Relaxed structures from a DFT study of Bi on Si's site next to interstitial Si in Si (Fd-3m)

They can include metastable forms, forms that only their symmetry keeps from distorting, and reference structures, such as a clean host or a free molecule. Many lattices were held, and may come from another functional. Learned potentials proposed many of the starting structures, and made any amorphous part.

A supercell with the defect (1 Bi and 216 Si atoms, charge -1), relaxed in r2SCAN:
217
Lattice="16.3327 0 0 0 0 16.3327 0 -16.3327 0" pbc="T T T"
Si 6.141 -15.652 0.683
Si 0.686 -15.647 0.719
Si 11.53 -15.649 0.732
Si 3.41 -12.923 0.687
Si 8.831 -12.931 0.66
Si 14.289 -12.872 0.749
Si 0.681 -10.193 0.683
Si 6.121 -10.212 0.669
Si 11.556 -10.21 0.674
Si 3.402 -7.502 0.66
Si 8.84 -7.493 0.677
Si 14.284 -7.498 0.7
Si 0.684 -4.803 0.732
Si 6.123 -4.777 0.674
Si 11.559 -4.774 0.706
Si 3.461 -2.043 0.749
Si 8.835 -2.049 0.7
Si 14.291 -2.042 0.714
Si 4.779 -14.284 2.037
Si 2.049 -11.554 2.037
Si 7.487 -11.566 2.03
Si 4.767 -8.846 2.03
Si 10.203 -8.849 2.036
Si 15.657 -8.837 2.045
Si 7.484 -6.129 2.036
Si 7.495 -0.676 2.045
Si 10.173 -14.28 2.052
Si 15.655 -14.273 2.062
Si 12.915 -11.533 2.068
Si 2.053 -6.16 2.051
Si 12.932 -6.127 2.059
Si 4.8 -3.418 2.068
Si 10.206 -3.401 2.058
Si 15.658 -3.409 2.062
Si 2.061 -0.678 2.062
Si 12.924 -0.675 2.062
Si 8.849 -15.651 3.409
Si 3.424 -15.641 3.403
Si 14.292 -15.643 3.409
Si 0.692 -12.909 3.403
Si 6.138 -12.926 3.4
Si 11.546 -12.918 3.394
Si 3.407 -10.195 3.399
Si 8.844 -10.209 3.402
Si 14.285 -10.182 3.389
Si 0.681 -7.484 3.409
Si 6.123 -7.488 3.402
Si 11.562 -7.494 3.403
Si 3.415 -4.786 3.394
Si 8.839 -4.77 3.403
Si 14.289 -4.762 3.422
Si 0.69 -2.041 3.409
Si 6.15 -2.048 3.39
Si 11.57 -2.043 3.422
Si 2.06 -14.273 4.75
Si 12.91 -14.277 4.736
Si 4.777 -11.556 4.75
Si 15.655 -11.525 4.728
Si 2.056 -3.423 4.737
Si 4.808 -0.678 4.729
Si 7.507 -14.286 4.757
Si 10.201 -11.566 4.773
Si 12.924 -8.86 4.751
Si 2.047 -8.826 4.757
Si 7.488 -8.845 4.763
Si 4.767 -6.131 4.773
Si 10.205 -6.128 4.757
Si 15.661 -6.122 4.768
Si 7.472 -3.408 4.751
Si 12.94 -3.393 4.784
Si 10.211 -0.671 4.768
Si 15.663 -0.67 4.759
Si 14.265 -12.874 6.039
Si 3.458 -2.068 6.039
Si 6.164 -15.656 6.097
Si 11.588 -15.652 6.12
Si 0.701 -15.632 6.099
Si 3.42 -12.913 6.107
Si 8.854 -12.935 6.139
Si 0.677 -10.169 6.097
Si 6.129 -10.204 6.128
Si 11.564 -10.206 6.13
Si 3.398 -7.479 6.139
Si 8.848 -7.485 6.127
Si 14.294 -7.522 6.082
Si 6.127 -4.769 6.13
Si 11.563 -4.769 6.109
Si 0.68 -4.745 6.12
Si 8.81 -2.039 6.082
Si 14.309 -2.024 6.128
Si 4.828 -14.272 7.425
Si 15.639 -14.194 7.365
Si 2.062 -11.504 7.424
Si 12.94 -6.175 7.409
Si 10.157 -3.392 7.408
Si 2.137 -0.696 7.367
Si 10.228 -14.3 7.489
Si 7.49 -11.566 7.491
Si 12.933 -11.568 7.478
Si 4.767 -8.842 7.49
Si 10.209 -8.841 7.491
Si 15.652 -8.836 7.488
Si 2.033 -6.105 7.489
Si 7.492 -6.124 7.491
Si 4.765 -3.399 7.478
Si 15.703 -3.335 7.505
Si 7.497 -0.681 7.488
Si 12.999 -0.629 7.505
Si 3.482 -15.654 8.717
Si 0.679 -12.85 8.717
Si 6.131 -12.935 8.845
Si 3.398 -10.202 8.845
Si 8.853 -10.214 8.85
Si 14.295 -10.213 8.846
Si 6.119 -7.48 8.85
Si 11.578 -7.48 8.841
Si 8.853 -4.754 8.841
Si 14.275 -4.818 8.753
Si 11.516 -2.057 8.752
Si 6.12 -2.038 8.847
Si 8.874 -15.667 8.857
Si 14.439 -15.557 8.856
Si 11.6 -12.951 8.856
Si 0.666 -7.459 8.857
Si 3.382 -4.732 8.855
Si 0.772 -1.894 8.858
Si 0.254 -16.078 9.918
Si 1.954 -14.379 9.928
Si 12.628 -3.705 9.978
Si 7.496 -14.301 10.205
Si 12.989 -14.303 10.216
Si 4.678 -11.655 10.204
Si 10.222 -11.583 10.205
Si 15.668 -11.582 10.191
Si 7.44 -8.893 10.204
Si 2.032 -8.837 10.205
Si 12.931 -8.847 10.204
Si 10.167 -6.166 10.21
Si 4.75 -6.11 10.205
Si 15.624 -6.088 10.208
Si 7.486 -3.401 10.204
Si 2.029 -3.344 10.216
Bi 14.424 -1.901 10.156
Si 4.75 -0.664 10.191
Si 10.246 -0.709 10.208
Si 3.255 -13.078 11.516
Si 6.12 -15.658 11.561
Si 11.628 -15.684 11.566
Si 8.859 -12.944 11.569
Si 14.314 -12.934 11.586
Si 6.064 -10.269 11.552
Si 0.675 -10.213 11.561
Si 11.573 -10.214 11.57
Si 3.39 -7.475 11.569
Si 8.803 -7.53 11.56
Si 14.291 -7.483 11.565
Si 6.119 -4.76 11.57
Si 11.493 -4.84 11.627
Si 0.651 -4.708 11.566
Si 3.398 -2.019 11.586
Si 8.85 -2.042 11.565
Si 0.127 -16.206 12.181
Si 14.836 -1.5 12.609
Si 4.718 -14.321 12.906
Si 10.238 -14.31 12.917
Si 2.012 -11.615 12.906
Si 7.472 -11.586 12.914
Si 12.942 -11.568 12.935
Si 4.747 -8.862 12.914
Si 10.199 -8.855 12.923
Si 15.652 -8.846 12.926
Si 2.024 -6.096 12.918
Si 7.478 -6.134 12.923
Si 12.938 -6.14 12.949
Si 4.765 -3.39 12.935
Si 10.193 -3.394 12.949
Si 7.488 -0.681 12.926
Si 15.559 -14.263 13.088
Si 2.071 -0.774 13.088
Si 15.784 -3.493 13.195
Si 12.844 -0.551 13.195
Si 3.409 -15.659 14.339
Si 8.853 -15.654 14.283
Si 0.673 -12.924 14.338
Si 6.093 -12.945 14.261
Si 11.566 -12.925 14.298
Si 3.388 -10.24 14.261
Si 8.829 -10.215 14.278
Si 14.291 -10.201 14.298
Si 0.679 -7.48 14.283
Si 6.118 -7.504 14.278
Si 11.56 -7.496 14.297
Si 3.408 -4.766 14.298
Si 8.837 -4.773 14.297
Si 6.132 -2.042 14.298
Si 14.27 -4.807 14.372
Si 11.526 -2.063 14.372
Si 14.202 -15.528 14.525
Si 0.805 -2.131 14.525
Si 7.474 -14.293 15.626
Si 4.759 -11.574 15.637
Si 10.194 -11.566 15.637
Si 2.04 -8.859 15.626
Si 7.481 -8.851 15.642
Si 4.767 -6.139 15.637
Si 2.042 -14.291 15.682
Si 15.645 -11.551 15.676
Si 12.925 -8.849 15.659
Si 15.656 -6.157 15.689
Si 10.206 -6.127 15.658
Si 7.484 -3.408 15.659
Si 12.924 -3.409 15.7
Si 4.782 -0.688 15.676
Si 10.176 -0.677 15.689
Si 15.657 -0.676 15.706
Si 12.858 -14.19 15.808
Si 2.143 -3.474 15.808
